Relaxed surfaces of Zr5N2 (C2/c)

Miller indices refer to the conventional cell with roughly a = 14.5 Å, b = 5.6 Å, c = 6.3 Å, beta = 104.3°. A slab's termination, or an adsorbate's site, needn't be the most stable one. Unless it was free, the lattice is the bulk crystal's, which may come from another functional.

A (112) slab with CO added as an adsorbate (1 C, 12 N, 1 O and 30 Zr atoms), relaxed in r2SCAN with the first 27 atoms held:
44
Lattice="7.7598 0 0 -2.5186 12.4444 0 0 0 22.5453" pbc="T T F"
N 1.531 4.909 7.143
N 5.242 5.824 7.348
Zr 3.075 6.17 7.311
N 1.537 0.751 7.353
Zr 7.092 1.115 7.43
Zr 4.992 3.601 7.508
Zr 0.847 8.672 7.455
Zr -1.171 11.056 7.512
Zr 1.862 2.927 7.622
Zr 3.836 0.576 7.81
Zr -0.353 5.519 7.783
Zr 5.604 8.029 7.769
Zr 3.403 10.476 7.874
N 5.473 1.827 8.726
N -0.668 9.354 8.832
Zr 1.388 0.758 9.785
Zr 5.081 5.72 9.783
Zr 7.032 3.119 9.851
Zr 2.992 8.127 9.87
Zr 0.946 10.607 9.869
N -0.384 5.345 9.962
N 3.22 10.38 10.083
Zr 6.082 0.162 10.194
Zr 1.89 5.117 10.176
Zr -0.156 7.598 10.175
Zr 3.966 2.522 10.26
Zr 5.514 10.004 10.262
N 3.519 6.397 11.232
N -0.127 1.465 11.306
Zr 1.533 2.684 12.221
Zr -0.573 5.223 12.23
Zr 5.092 7.7 12.296
Zr 3.178 10.228 12.276
Zr 3.51 0.365 12.437
Zr 4.005 4.675 12.502
Zr -2.183 12.168 12.537
Zr 6.015 2.173 12.619
Zr 1.919 7.095 12.568
N 3.813 2.546 12.684
N 5.353 9.966 12.675
Zr -0.265 9.638 12.754
C -0.383 7.464 12.858
N 1.354 10.878 13.006
O 0.262 6.473 13.706

A (112) slab with N added as an adsorbate (13 N and 30 Zr atoms), relaxed in RPBE with the first 27 atoms held:
43
Lattice="7.8107 0 0 -2.5278 12.5358 0 0 0 22.5809" pbc="T T F"
N 1.497 4.959 7.02
N 1.534 0.783 7.344
Zr 3.065 6.193 7.297
Zr 7.118 1.141 7.435
N 5.259 5.881 7.352
Zr 5.005 3.644 7.512
Zr 0.83 8.744 7.466
Zr -1.197 11.162 7.503
Zr 1.833 2.989 7.628
Zr 3.825 0.612 7.809
Zr -0.366 5.569 7.793
Zr 5.612 8.094 7.783
Zr 3.416 10.584 7.872
N 5.482 1.859 8.746
N -0.708 9.439 8.842
Zr 1.371 0.776 9.804
Zr 5.091 5.77 9.805
Zr 0.936 10.699 9.845
Zr 7.067 3.157 9.86
Zr 2.985 8.199 9.875
N -0.419 5.407 9.993
N 3.22 10.468 10.088
Zr 6.073 0.182 10.221
Zr 1.865 5.176 10.236
Zr -0.184 7.676 10.206
Zr 3.959 2.564 10.277
Zr 5.522 10.105 10.276
N -0.161 1.49 11.339
N 3.517 6.454 11.277
Zr -0.62 5.35 12.213
Zr 1.512 2.721 12.28
Zr 5.136 7.743 12.271
Zr 3.173 10.286 12.303
Zr 3.501 0.344 12.438
Zr 6.01 2.195 12.649
Zr 3.989 4.718 12.573
Zr 1.886 7.182 12.558
Zr -2.231 12.254 12.572
N 3.791 2.556 12.732
N -0.355 7.481 12.69
N 5.379 10.014 12.724
Zr -0.284 9.641 12.774
N 1.314 10.925 13.05

A (510) slab with N added as an adsorbate (25 N and 60 Zr atoms), relaxed in RPBE with the first 54 atoms held:
85
Lattice="6.2791 0 0 2.6854 31.2372 0 0 0 22.5898" pbc="T T F"
N 7.276 13.628 6.904
N 4.725 4.317 7.015
Zr 0.348 3.592 7.147
N 1.363 1.641 7.175
Zr 5.714 0.504 7.342
Zr 1.065 6.934 7.446
N 4.002 11.189 7.435
Zr 6.612 25.469 7.427
N 8.51 26.676 7.383
Zr 7.403 28.605 7.438
Zr 3.372 2.812 7.539
Zr 2.162 9.913 7.46
Zr 5.559 22.447 7.473
Zr 2.857 13.121 7.597
N 5.837 17.379 7.557
Zr 4.749 19.297 7.56
Zr 5.24 31.064 7.647
Zr 4.175 6.177 7.714
Zr 5.263 9.334 7.717
Zr 3.93 16.262 7.693
Zr 3.466 24.836 7.739
Zr 7.796 18.462 7.829
Zr 4.15 27.84 7.783
Zr 5.922 12.382 7.883
Zr 7.036 15.457 7.918
Zr 2.425 21.703 7.884
N 7.164 30.446 8.655
N 0.892 8.667 8.758
N 5.381 24.211 8.799
N 2.657 14.892 8.963
Zr 1.145 1.858 9.627
Zr 2.011 4.927 9.58
Zr 2.822 29.896 9.744
Zr 8.376 26.746 9.824
N 4.026 6.115 9.941
Zr 2.802 8.042 9.907
Zr 3.916 11.074 9.886
Zr 7.32 23.703 9.921
Zr 4.614 14.283 10.014
Zr 5.638 17.536 10.003
Zr 6.562 20.581 9.974
N 4.03 27.974 10.004
Zr 4.215 0.96 10.087
Zr 5.239 4.213 10.076
N 5.827 12.382 10.148
N 2.229 21.76 10.086
Zr 5.976 29.153 10.116
Zr 5.937 7.422 10.204
Zr 7.051 10.455 10.183
Zr 5.218 26.031 10.169
Zr 3.437 19.838 10.346
Zr 4.162 22.988 10.266
Zr 1.563 13.57 10.509
Zr 2.429 16.639 10.462
N 0.91 3.595 11.131
N 2.683 9.831 11.331
N 7.164 25.507 11.309
N 5.375 19.281 11.432
Zr 2.808 3.041 12.168
Zr 3.935 6.112 12.207
Zr 3.923 28.101 12.201
Zr 4.775 31.196 12.247
Zr 2.111 21.888 12.309
Zr 2.805 24.881 12.347
Zr 5.899 2.259 12.399
Zr 4.59 9.163 12.374
Zr 5.677 12.32 12.375
Zr 7.302 18.666 12.442
N 4.017 1.115 12.531
Zr 0.721 5.386 12.489
Zr 1.413 8.586 12.628
Zr 2.509 11.564 12.644
Zr 6.479 15.681 12.554
Zr 6.921 27.32 12.554
N 5.825 29.271 12.567
Zr 7.692 30.41 12.551
N 5.854 7.309 12.655
Zr 4.14 17.988 12.747
Zr 5.136 21.114 12.653
N 4.042 23.045 12.708
Zr 5.936 24.242 12.663
Zr 3.229 14.902 12.94
N 2.212 16.853 12.914
N 5.129 14.176 13.084
N 2.582 4.861 13.185

A (11-1) slab with N added as an adsorbate (9 N and 20 Zr atoms), relaxed in RPBE with the first 15 atoms held:
29
Lattice="7.8107 0 0 3.4307 7.6606 0 0 0 22.7425" pbc="T T F"
Zr 7.962 3.482 6.467
Zr 5.406 1.54 6.717
Zr 2.315 1.141 7.263
Zr 3.259 6.845 7.475
N 3.861 2.743 7.629
N 5.458 6.571 7.564
Zr 7.754 6.452 7.952
Zr 5.414 4.363 8.055
N 5.946 0.338 8.425
N 7.677 4.186 8.447
Zr 2.226 3.981 8.623
Zr 7.503 1.951 8.992
Zr 4.383 1.615 9.63
Zr 5.306 7.05 9.873
Zr 9.907 6.932 10.37
Zr 7.393 4.692 10.61
Zr 4.275 4.364 11.243
Zr 1.754 2.343 11.603
N 4.114 2.129 11.806
N 5.875 6 11.768
Zr 6.38 1.947 12.198
Zr 7.47 7.515 12.288
N 7.921 3.579 12.617
N 9.767 7.394 12.677
Zr 4.138 7.03 12.839
Zr 9.523 5.157 12.988
Zr 6.333 4.775 13.507
N 3.923 4.977 13.594
Zr 3.807 2.873 13.794

A (11-1) slab with N added as an adsorbate (9 N and 20 Zr atoms), relaxed in RPBE with the first 15 atoms held:
29
Lattice="7.8107 0 0 3.4307 7.6606 0 0 0 22.7425" pbc="T T F"
Zr 7.962 3.482 6.467
Zr 5.406 1.54 6.717
Zr 2.315 1.141 7.263
Zr 3.259 6.845 7.475
N 3.861 2.743 7.629
N 5.458 6.571 7.564
Zr 7.754 6.452 7.952
Zr 5.414 4.363 8.055
N 5.946 0.338 8.425
N 7.677 4.186 8.447
Zr 2.226 3.981 8.623
Zr 7.503 1.951 8.992
Zr 4.383 1.615 9.63
Zr 5.306 7.05 9.873
Zr 9.907 6.932 10.37
Zr 7.385 4.713 10.61
Zr 4.28 4.361 11.295
Zr 1.726 2.325 11.595
N 4.138 2.183 11.753
N 5.828 6.001 11.835
Zr 6.352 1.943 12.215
Zr 7.411 7.569 12.331
N 7.929 3.589 12.613
N 9.769 7.416 12.68
Zr 4.259 7.269 12.864
Zr 9.479 5.207 12.973
N 2.359 1.004 13.474
Zr 6.406 4.753 13.509
Zr 3.613 2.649 13.803

A (112) slab with H added as an adsorbate (1 H, 16 N and 40 Zr atoms), relaxed in RPBE with the first 29 atoms held:
57
Lattice="7.8107 0 0 -2.5278 12.5358 0 0 0 25.1073" pbc="T T F"
N 1.51 4.949 7.068
Zr 3.062 6.208 7.331
N 1.532 0.786 7.361
Zr 7.118 1.144 7.434
N 5.246 5.867 7.371
Zr 0.845 8.743 7.446
Zr 4.999 3.63 7.547
Zr -1.191 11.155 7.503
Zr 1.835 2.978 7.663
Zr 3.824 0.624 7.819
Zr -0.374 5.551 7.778
Zr 5.624 8.082 7.77
Zr 3.456 10.582 7.852
N 5.483 1.864 8.789
N -0.697 9.436 8.831
Zr 1.348 0.752 9.826
Zr 5.11 5.787 9.832
Zr 0.979 10.698 9.814
Zr 7.052 3.159 9.887
Zr 2.991 8.198 9.878
N -0.369 5.386 9.986
Zr -0.181 7.654 10.132
N 3.281 10.456 10.052
Zr 6.072 0.189 10.187
Zr 1.906 5.196 10.238
Zr 3.935 2.552 10.342
Zr 5.531 10.111 10.294
N -0.164 1.46 11.337
N 3.507 6.429 11.27
Zr -0.598 5.34 12.268
Zr 3.098 10.318 12.315
Zr 1.438 2.692 12.368
Zr 5.078 7.703 12.408
Zr 3.524 0.238 12.473
N 3.711 2.508 12.625
N 5.34 9.973 12.568
Zr 4.098 4.739 12.73
Zr -2.179 12.228 12.74
Zr 6.041 2.104 12.778
Zr 1.993 7.143 12.777
Zr -0.167 9.73 12.784
N 5.673 6.032 13.828
N 1.508 10.995 13.777
Zr 3.709 2.341 14.832
Zr -0.503 7.294 14.823
Zr 5.187 9.763 14.779
Zr 2.988 12.349 14.854
Zr 1.493 4.903 14.96
Zr 6.148 4.264 15.064
Zr 1.982 9.266 15.081
Zr -0.053 11.692 15.146
N 5.901 2.028 15.236
Zr 4.037 6.788 15.177
N 1.793 7.095 15.223
Zr 0.28 1.704 15.286
N 1.841 2.947 15.575
H 5.621 7.988 15.937

A (112) slab with H added as an adsorbate (1 H, 16 N and 40 Zr atoms), relaxed in RPBE with the first 29 atoms held:
57
Lattice="7.8107 0 0 -2.5278 12.5358 0 0 0 25.1073" pbc="T T F"
N 1.51 4.949 7.068
Zr 3.062 6.208 7.331
N 1.532 0.786 7.361
Zr 7.118 1.144 7.434
N 5.246 5.867 7.371
Zr 0.845 8.743 7.446
Zr 4.999 3.63 7.547
Zr -1.191 11.155 7.503
Zr 1.835 2.978 7.663
Zr 3.824 0.624 7.819
Zr -0.374 5.551 7.778
Zr 5.624 8.082 7.77
Zr 3.456 10.582 7.852
N 5.483 1.864 8.789
N -0.697 9.436 8.831
Zr 1.348 0.752 9.826
Zr 5.11 5.787 9.832
Zr 0.979 10.698 9.814
Zr 7.052 3.159 9.887
Zr 2.991 8.198 9.878
N -0.369 5.386 9.986
Zr -0.181 7.654 10.132
N 3.281 10.456 10.052
Zr 6.072 0.189 10.187
Zr 1.906 5.196 10.238
Zr 3.935 2.552 10.342
Zr 5.531 10.111 10.294
N -0.164 1.46 11.337
N 3.507 6.429 11.27
Zr -0.589 5.339 12.266
Zr 3.098 10.316 12.327
Zr 1.429 2.696 12.377
Zr 5.086 7.698 12.419
Zr 3.515 0.232 12.495
N 3.708 2.507 12.624
N 5.35 9.969 12.558
Zr 4.106 4.733 12.718
Zr -2.186 12.228 12.715
Zr 6.039 2.1 12.771
Zr 2 7.14 12.778
Zr -0.169 9.733 12.81
N 5.678 6.021 13.823
N 1.511 10.987 13.756
Zr 3.721 2.338 14.825
Zr -0.478 7.275 14.785
Zr 5.171 9.838 14.761
Zr 1.508 4.923 14.944
Zr 2.968 12.33 14.89
Zr 6.162 4.248 15.055
N 5.916 2.001 15.233
Zr 4.045 6.744 15.171
N 1.829 7.121 15.229
Zr 2.003 9.285 15.152
Zr -0.025 11.649 15.202
Zr 0.292 1.652 15.252
N 1.829 2.944 15.498
H 1.767 11.114 16.287

A (112) slab with H added as an adsorbate (1 H, 16 N and 40 Zr atoms), relaxed in RPBE with the first 29 atoms held:
57
Lattice="7.8107 0 0 -2.5278 12.5358 0 0 0 25.1073" pbc="T T F"
N 1.51 4.949 7.068
Zr 3.062 6.208 7.331
N 1.532 0.786 7.361
Zr 7.118 1.144 7.434
N 5.246 5.867 7.371
Zr 0.845 8.743 7.446
Zr 4.999 3.63 7.547
Zr -1.191 11.155 7.503
Zr 1.835 2.978 7.663
Zr 3.824 0.624 7.819
Zr -0.374 5.551 7.778
Zr 5.624 8.082 7.77
Zr 3.456 10.582 7.852
N 5.483 1.864 8.789
N -0.697 9.436 8.831
Zr 1.348 0.752 9.826
Zr 5.11 5.787 9.832
Zr 0.979 10.698 9.814
Zr 7.052 3.159 9.887
Zr 2.991 8.198 9.878
N -0.369 5.386 9.986
Zr -0.181 7.654 10.132
N 3.281 10.456 10.052
Zr 6.072 0.189 10.187
Zr 1.906 5.196 10.238
Zr 3.935 2.552 10.342
Zr 5.531 10.111 10.294
N -0.164 1.46 11.337
N 3.507 6.429 11.27
Zr -0.594 5.345 12.269
Zr 3.097 10.321 12.316
Zr 1.44 2.695 12.371
Zr 5.077 7.702 12.422
Zr 3.525 0.229 12.497
N 3.714 2.5 12.624
N 5.357 9.962 12.563
Zr 4.101 4.729 12.717
Zr -2.175 12.226 12.718
Zr 6.043 2.106 12.771
Zr 1.991 7.138 12.782
Zr -0.155 9.725 12.797
N 5.668 6.025 13.825
N 1.522 10.987 13.8
Zr 3.719 2.339 14.831
Zr -0.487 7.269 14.807
Zr 5.109 9.88 14.773
Zr 1.499 4.91 14.936
Zr 3.014 12.336 14.888
Zr 6.152 4.257 15.059
Zr 2.043 9.263 15.135
N 5.912 2.011 15.225
Zr 4.026 6.733 15.165
N 1.789 7.103 15.24
Zr -0.026 11.631 15.183
Zr 0.295 1.659 15.253
N 1.83 2.938 15.522
H 3.471 10.571 15.963

A (112) slab (16 N and 40 Zr atoms), relaxed in RPBE with the first 29 atoms held:
56
Lattice="7.8107 0 0 -2.5278 12.5358 0 0 0 25.1073" pbc="T T F"
N 1.51 4.949 7.068
Zr 3.062 6.208 7.331
N 1.532 0.786 7.361
Zr 7.118 1.144 7.434
N 5.246 5.867 7.371
Zr 0.845 8.743 7.446
Zr 4.999 3.63 7.547
Zr -1.191 11.155 7.503
Zr 1.835 2.978 7.663
Zr 3.824 0.624 7.819
Zr -0.374 5.551 7.778
Zr 5.624 8.082 7.77
Zr 3.456 10.582 7.852
N 5.483 1.864 8.789
N -0.697 9.436 8.831
Zr 1.348 0.752 9.826
Zr 5.11 5.787 9.832
Zr 0.979 10.698 9.814
Zr 7.052 3.159 9.887
Zr 2.991 8.198 9.878
N -0.369 5.386 9.986
Zr -0.181 7.654 10.132
N 3.281 10.456 10.052
Zr 6.072 0.189 10.187
Zr 1.906 5.196 10.238
Zr 3.935 2.552 10.342
Zr 5.531 10.111 10.294
N -0.164 1.46 11.337
N 3.507 6.429 11.27
Zr -0.593 5.338 12.267
Zr 3.094 10.315 12.313
Zr 1.441 2.692 12.366
Zr 5.08 7.699 12.422
Zr 3.523 0.234 12.477
N 3.711 2.503 12.625
N 5.342 9.969 12.554
Zr 4.101 4.729 12.722
Zr -2.175 12.227 12.729
Zr 6.043 2.102 12.777
Zr 1.995 7.136 12.784
Zr -0.165 9.723 12.797
N 5.67 6.024 13.819
N 1.511 10.987 13.777
Zr 3.715 2.338 14.835
Zr -0.478 7.265 14.792
Zr 5.165 9.843 14.753
Zr 3 12.343 14.839
Zr 1.505 4.907 14.95
Zr 6.152 4.262 15.065
Zr 2.012 9.268 15.106
N 5.911 2.025 15.24
Zr 4.036 6.741 15.174
N 1.812 7.098 15.25
Zr -0.028 11.68 15.165
Zr 0.283 1.685 15.279
N 1.835 2.942 15.56

A (510) slab with H added as an adsorbate (1 H, 16 N and 40 Zr atoms), relaxed in RPBE with the first 29 atoms held:
57
Lattice="6.2791 0 0 -1.7969 15.6186 0 0 0 25.1121" pbc="T T F"
N 4.727 4.304 7.15
Zr 0.339 3.602 7.335
N 1.353 1.67 7.361
Zr 2.156 9.855 7.423
N 4.022 11.099 7.404
Zr 5.706 0.529 7.497
Zr 1.089 6.851 7.537
Zr 2.877 13.018 7.525
Zr 3.344 2.84 7.712
Zr -0.979 9.282 7.732
Zr 4.172 6.174 7.79
Zr -0.354 12.296 7.821
Zr 0.762 15.489 7.786
N 0.905 8.628 8.814
N 2.663 14.869 8.794
Zr 1.116 1.844 9.839
Zr 3.908 11.125 9.816
Zr 4.562 14.241 9.847
Zr 2.152 4.904 9.914
Zr 2.805 8.057 9.926
N 4.046 6.148 10.033
N -0.472 12.349 10.057
Zr 5.291 4.256 10.243
Zr 0.769 10.44 10.164
Zr 1.422 13.593 10.176
Zr 4.255 1.034 10.251
Zr -0.334 7.372 10.274
N 0.906 3.618 11.317
N 2.668 9.912 11.295
Zr 3.904 6.124 12.321
Zr -0.693 12.516 12.341
Zr 2.823 3.098 12.412
N 4.012 1.182 12.545
Zr 4.535 9.266 12.506
Zr 0.282 15.606 12.463
N -0.472 7.384 12.597
Zr 5.95 2.384 12.743
Zr 0.763 5.456 12.675
Zr 1.494 8.583 12.754
Zr 2.412 11.655 12.761
Zr 3.395 14.877 12.809
N 2.67 4.883 13.789
N -0.948 14.274 13.758
Zr 3.894 1.244 14.772
Zr -0.613 7.283 14.795
Zr 4.557 4.221 14.869
Zr 0.174 10.754 14.857
Zr 0.928 13.677 14.851
N 5.037 9.223 14.984
Zr 0.62 0.459 15.138
Zr 2.478 6.638 15.077
N 5.824 2.4 15.176
Zr 1.43 3.623 15.162
N 2.17 11.894 15.241
Zr 4.107 13.019 15.174
Zr 3.163 9.956 15.27
H -0.721 14.263 16.257

A (510) slab with H added as an adsorbate (1 H, 16 N and 40 Zr atoms), relaxed in RPBE with the first 29 atoms held:
57
Lattice="6.2791 0 0 -1.7969 15.6186 0 0 0 25.1121" pbc="T T F"
N 4.727 4.304 7.15
Zr 0.339 3.602 7.335
N 1.353 1.67 7.361
Zr 2.156 9.855 7.423
N 4.022 11.099 7.404
Zr 5.706 0.529 7.497
Zr 1.089 6.851 7.537
Zr 2.877 13.018 7.525
Zr 3.344 2.84 7.712
Zr -0.979 9.282 7.732
Zr 4.172 6.174 7.79
Zr -0.354 12.296 7.821
Zr 0.762 15.489 7.786
N 0.905 8.628 8.814
N 2.663 14.869 8.794
Zr 1.116 1.844 9.839
Zr 3.908 11.125 9.816
Zr 4.562 14.241 9.847
Zr 2.152 4.904 9.914
Zr 2.805 8.057 9.926
N 4.046 6.148 10.033
N -0.472 12.349 10.057
Zr 5.291 4.256 10.243
Zr 0.769 10.44 10.164
Zr 1.422 13.593 10.176
Zr 4.255 1.034 10.251
Zr -0.334 7.372 10.274
N 0.906 3.618 11.317
N 2.668 9.912 11.295
Zr 3.903 6.119 12.325
Zr -0.684 12.528 12.335
Zr 2.802 3.089 12.435
Zr 0.313 15.598 12.428
Zr 4.535 9.269 12.509
N 4.009 1.187 12.561
N -0.479 7.387 12.599
Zr 0.759 5.466 12.667
Zr 5.925 2.406 12.752
Zr 1.488 8.594 12.753
Zr 2.439 11.672 12.756
Zr 3.433 14.901 12.799
N 2.656 4.892 13.79
N -0.908 14.297 13.818
Zr 3.865 1.202 14.814
Zr -0.617 7.288 14.799
Zr 0.182 10.759 14.844
Zr 1.007 13.716 14.833
Zr 4.525 4.229 14.889
N 5.043 9.232 15
Zr 0.679 0.549 15.091
Zr 2.468 6.657 15.076
Zr 4.118 13.015 15.111
N 5.782 2.419 15.182
Zr 1.386 3.679 15.167
N 2.179 11.893 15.222
Zr 3.164 9.949 15.277
H 0.728 15.531 15.923

A (11-1) slab with H added as an adsorbate (1 H, 12 N and 30 Zr atoms), relaxed in RPBE with the first 22 atoms held:
43
Lattice="7.8107 0 0 3.4307 7.6606 0 0 0 26.8767" pbc="T T F"
Zr 7.958 3.517 6.468
Zr 5.398 1.535 6.704
Zr 2.316 1.13 7.283
Zr 3.244 6.832 7.461
N 3.863 2.744 7.635
N 5.45 6.56 7.56
Zr 7.743 6.443 7.986
Zr 5.407 4.356 8.056
N 5.951 0.329 8.414
N 7.671 4.186 8.461
Zr 2.218 3.992 8.633
Zr 7.51 1.946 8.957
Zr 4.412 1.61 9.599
Zr 5.284 6.996 9.866
Zr 9.918 6.921 10.386
Zr 7.381 4.655 10.67
Zr 4.29 4.337 11.334
Zr 1.797 2.315 11.509
N 4.074 2.106 11.771
N 5.817 5.952 11.8
Zr 6.351 1.95 12.142
Zr 7.418 7.532 12.234
N 7.95 3.53 12.578
N 9.696 7.376 12.605
Zr 4.16 7.164 12.875
Zr 9.481 5.143 13.037
Zr 6.389 4.828 13.713
Zr 3.854 2.569 13.99
Zr 8.489 2.481 14.504
Zr 5.921 0.2 14.777
Zr 6.26 7.547 15.419
Zr 3.768 5.484 15.75
N 4.412 1.481 15.979
N 6.108 5.296 15.967
Zr 8.378 5.119 16.295
Zr 6.03 3.032 16.373
N 9.926 6.727 16.719
N 8.329 2.925 16.814
Zr 2.725 2.644 16.897
Zr 8.018 0.693 17.082
Zr 4.939 0.238 17.713
Zr 5.954 6.073 17.967
H 7.129 7.21 19.242

A (11-1) slab with H added as an adsorbate (1 H, 12 N and 30 Zr atoms), relaxed in RPBE with the first 22 atoms held:
43
Lattice="7.8107 0 0 3.4307 7.6606 0 0 0 26.8767" pbc="T T F"
Zr 7.958 3.517 6.468
Zr 5.398 1.535 6.704
Zr 2.316 1.13 7.283
Zr 3.244 6.832 7.461
N 3.863 2.744 7.635
N 5.45 6.56 7.56
Zr 7.743 6.443 7.986
Zr 5.407 4.356 8.056
N 5.951 0.329 8.414
N 7.671 4.186 8.461
Zr 2.218 3.992 8.633
Zr 7.51 1.946 8.957
Zr 4.412 1.61 9.599
Zr 5.284 6.996 9.866
Zr 9.918 6.921 10.386
Zr 7.381 4.655 10.67
Zr 4.29 4.337 11.334
Zr 1.797 2.315 11.509
N 4.074 2.106 11.771
N 5.817 5.952 11.8
Zr 6.351 1.95 12.142
Zr 7.418 7.532 12.234
N 7.956 3.524 12.58
N 9.692 7.374 12.606
Zr 4.163 7.167 12.864
Zr 9.478 5.146 13.044
Zr 6.389 4.822 13.696
Zr 3.852 2.555 13.998
Zr 8.48 2.484 14.528
Zr 5.93 0.223 14.776
Zr 6.276 7.522 15.419
Zr 3.733 5.496 15.718
N 6.069 5.274 15.892
N 4.389 1.502 15.973
Zr 8.336 5.147 16.328
Zr 6.036 3.033 16.445
N 8.353 2.94 16.807
N 9.91 6.751 16.754
Zr 2.711 2.658 16.923
Zr 8.019 0.681 17.108
Zr 4.887 0.26 17.67
Zr 5.736 5.903 17.9
H 6.361 1.629 18.066
